Relaxed structures: Rh(001) on Sr-ended SrHfO3(101) (orthorhombic perovskite structure)

The metal film is strained to fit the substrate, and the learned potential PET-MAD placed it. DFT then relaxed the substrate's upper half and the film's two nearest planes, with the rest of the film rigid.

The substrate's slab alone (12 Hf, 36 O and 12 Sr atoms), relaxed in r2SCAN+rVV10:
60
Lattice="0 8.1393 0 -8.1563 0 0 0 0 29.4704" pbc="T T F"
O -6.122 2.038 5.5
O -1.865 6.107 5.634
O -4.033 4.129 5.71
O -4.033 8.087 5.711
Hf -6.05 0.064 5.914
Hf -6.05 4.012 5.914
Hf -2.015 4.103 5.939
Hf -2.015 8.111 5.939
O -8.111 0.047 6.132
O -2.011 2.037 6.118
O -8.111 4.029 6.132
O -6.13 6.108 6.062
Sr -4.105 6.106 7.646
Sr -8.143 6.106 7.68
O -5.844 0.319 7.849
Sr -8.049 2.038 7.774
O -5.843 3.756 7.849
Sr -3.907 2.037 7.861
O -2.255 4.36 7.866
O -2.254 7.851 7.866
O -1.764 2.035 9.518
O -5.722 6.105 9.631
O -8.105 4.385 9.659
O -8.106 7.824 9.66
Hf -6.075 0.005 9.916
Hf -1.977 0.008 9.923
Hf -6.074 4.066 9.915
Hf -1.978 4.063 9.923
O -6.416 2.035 10.115
O -4.029 0.301 10.154
O -4.029 3.768 10.154
O -2.215 6.104 10.237
Sr -4.144 6.105 11.825
Sr -0.018 6.105 11.783
O -1.747 0.316 11.934
O -1.747 3.755 11.934
O -6.29 4.372 11.94
O -6.291 7.838 11.94
Sr -3.909 2.035 11.977
Sr -8.016 2.035 12.051
O -5.757 2.035 13.694
O -1.584 6.105 13.735
O -4.02 4.447 13.787
O -4.02 7.763 13.787
Hf -1.986 0.013 14.013
Hf -6.056 4.091 14.027
Hf -1.986 4.058 14.013
Hf -6.056 8.119 14.027
O -8.094 0.373 14.178
O -2.408 2.035 14.175
O -8.094 3.698 14.178
O -6.368 6.105 14.372
Sr -4.003 6.105 15.809
Sr -0.236 6.105 15.838
Sr -4.096 2.036 15.936
O -5.875 0.348 16.026
Sr -7.787 2.035 15.951
O -5.875 3.724 16.026
O -2.112 4.402 16.007
O -2.112 7.808 16.007

The strained film alone (36 Rh atoms), relaxed in r2SCAN+rVV10:
36
Lattice="0 8.1393 0 -8.1563 0 0 0 0 29.4704" pbc="T T F"
Rh -6.08 2.548 18.384
Rh -3.361 2.548 18.384
Rh -0.643 2.548 18.384
Rh -6.08 5.261 18.384
Rh -3.361 5.261 18.384
Rh -0.643 5.261 18.384
Rh -6.08 7.974 18.384
Rh -3.361 7.974 18.384
Rh -0.643 7.974 18.384
Rh -7.444 1.193 20.176
Rh -4.725 1.193 20.176
Rh -2.006 1.193 20.176
Rh -7.444 3.906 20.176
Rh -4.725 3.906 20.176
Rh -2.006 3.906 20.176
Rh -7.444 6.619 20.176
Rh -4.725 6.619 20.176
Rh -2.006 6.619 20.176
Rh -6.085 2.55 22.046
Rh -3.367 2.55 22.046
Rh -0.648 2.55 22.046
Rh -6.085 5.263 22.046
Rh -3.367 5.263 22.046
Rh -0.648 5.263 22.046
Rh -6.085 7.976 22.046
Rh -3.367 7.976 22.046
Rh -0.648 7.976 22.046
Rh -7.445 1.193 23.941
Rh -4.726 1.193 23.941
Rh -2.007 1.193 23.941
Rh -7.445 3.906 23.941
Rh -4.726 3.906 23.941
Rh -2.007 3.906 23.941
Rh -7.445 6.619 23.941
Rh -4.726 6.619 23.941
Rh -2.007 6.619 23.941
